Relaxed structures from a DFT study of Cl on O's site in amorphous InGaZnO4 of low density (5.53 g/cm³)

They can include metastable forms and reference structures, such as a clean host or a free molecule. Learned potentials proposed many of the starting structures, and made any amorphous part.

A periodic cell (ClGa24In24O95Zn24, charge -1), relaxed in HSE06:
168
Lattice="13.2654 0 0 0 13.2654 0 0 0 13.2654" pbc="T T T"
In 7.405 1.929 0.188
O 3.857 5.439 0.189
O 11.376 3.174 0.281
Ga 2.859 1.838 0.44
Zn 10.495 9.691 0.568
O 6.01 3.619 0.664
Zn 13.137 2.375 0.755
O 3.621 8.514 0.94
O 6.743 8.725 0.862
O 8.796 10.815 0.989
O 6.232 0.405 1.102
O 4.138 11.907 1.229
O 7.925 5.721 1.296
Zn 9.971 5.97 1.253
In 10.028 12.578 1.319
O 1.97 0.475 1.416
In 5.04 9.95 1.36
Ga 2.295 11.91 1.394
O 12.12 12.575 1.741
Ga 7.576 7.447 1.84
O 9.404 7.808 1.767
Zn 10.237 3.036 1.897
Zn 3.826 4.5 1.867
O 3.499 2.685 1.97
Ga 7.189 4.22 1.972
O 8.188 2.687 2.087
O 11.353 9.747 2.251
Ga 5.403 12.938 2.536
O 10.292 1.263 2.646
O 10.659 4.789 2.611
Zn 3.385 7.735 2.649
O 0.185 2.177 2.736
O 1.442 10.99 2.707
Zn 8.078 10.758 2.809
Zn 12.723 10.906 2.936
O 4.098 5.947 3.039
O 6.138 11.131 2.956
In 2.325 1.518 3.217
Ga 10.269 8.623 3.168
O 9.162 12.302 3.319
In 12.126 0.707 3.394
O 6.692 7.388 3.458
O 3.933 9.745 3.468
O 3.896 0.138 3.603
In 8.442 1.021 3.761
O 6.712 4.549 3.772
O 6.439 0.467 4.032
O 8.858 9.436 4.015
Ga 5.586 6.058 4.074
O 11.283 7.395 4.099
O 2.13 7.961 4.072
Ga 1.99 9.855 4.105
Ga 11.05 5.557 4.186
Ga 5.252 10.463 4.513
O 12.217 12.248 4.493
Zn 0.039 3.147 4.556
O 0.048 9.712 4.565
O 1.878 2.569 4.862
Zn 7.575 8.359 4.923
Zn 10.245 11.809 4.93
O 8.99 2.696 4.973
Ga 8.095 4.289 5.012
Ga 4.93 0.247 5.132
O 12.472 4.823 5.123
O 9.429 5.591 5.094
O 11.95 1.867 5.207
O 4.818 6.301 5.706
In 2.813 6.968 5.71
In 12.136 8.442 5.692
O 6.027 9.314 5.67
O 2.09 10.927 5.66
O 4.902 11.786 5.789
O 9.441 0.163 5.85
Ga 10.349 1.82 6.006
O 10.934 10.35 5.996
In 13.25 11.269 6.031
O 1.98 5.1 6.082
O 4.39 1.579 6.225
In 3.02 3.322 6.417
O 0.353 7.212 6.513
O 7.372 4.653 6.633
Ga 0.212 5.403 6.575
O 7.791 7.446 6.621
Ga 9.294 6.445 6.773
O 10.657 7.689 7.078
In 3.552 10.707 7.107
O 2.949 8.499 7.158
Zn 5.821 5.66 7.252
O 7.23 1.853 7.39
Zn 8.447 0.321 7.516
Ga 5.487 2.164 7.558
O 4.792 3.897 7.595
O 13.018 9.791 7.631
O 1.717 2.429 7.726
In 6.474 8.782 7.651
In 10.084 9.58 7.693
O 9.99 2.115 7.795
O 13.039 12.43 7.806
O 9.79 5.106 7.919
Zn 1.025 8.407 7.882
In 8.402 3.504 8.05
O 8.134 9.918 8.08
O 12.957 4.741 8.236
O 2.77 12.248 8.244
In 1.216 0.511 8.346
O 4.822 9.826 8.62
O 5.673 7.083 8.673
Ga 0.7 3.379 8.969
Cl 2.822 5.551 8.986
Ga 12.661 11.011 8.997
In 3.634 7.891 9.105
O 7.715 12.808 9.05
O 4.98 1.783 9.311
O 10.865 10.639 9.293
O 12.99 1.801 9.35
Zn 11.071 1.975 9.448
In 11.132 5.396 9.421
Zn 5.323 3.888 9.621
Zn 7.891 10.976 9.6
O 7.263 4.008 9.679
O 1.583 8.248 9.665
Zn 6.243 0.439 9.847
Ga 3.155 12.287 10.041
O 2.113 0.497 10.299
O 11.617 7.27 10.268
O 1.783 3.171 10.456
O 4.943 12.317 10.548
O 11.043 3.698 10.572
O 9.184 6.09 10.642
O 10.028 0.998 10.723
Zn 3.506 2.036 10.662
Zn 6.26 7.329 10.656
O 6.963 9.216 10.729
O 0.046 11.133 10.69
In 5.028 10.123 10.84
O 2.955 10.653 10.856
In 0.329 7.252 10.977
O 4.387 8.078 11.084
Zn 0.688 1.661 11.182
Ga 8.062 4.745 11.208
Zn 10.482 10.642 11.15
O 4.341 3.872 11.254
O 8.627 11.447 11.33
O 0.148 5.272 11.42
Ga 8.719 0.022 11.489
Ga 10.253 7.241 11.597
Ga 1.357 10.242 11.647
O 6.954 0.685 11.698
O 6.553 5.755 11.741
In 2.15 4.686 11.906
Zn 10.247 2.37 12.118
O 9.763 8.934 12.131
Zn 11.835 4.616 12.305
O 3.899 1.15 12.407
O 8.514 3.392 12.351
O 1.051 8.605 12.367
O 12.887 1.057 12.56
Ga 5.303 4.709 12.596
In 2.985 7.391 12.604
In 7.755 9.9 12.636
O 5.782 10.806 12.734
In 5.27 12.863 12.682
O 11.105 11.343 12.809
O 10.96 6.238 12.938
In 12.834 12.376 12.985
O 1.382 11.435 13.111
O 9.163 0.637 13.244
O 1.576 3.046 13.172
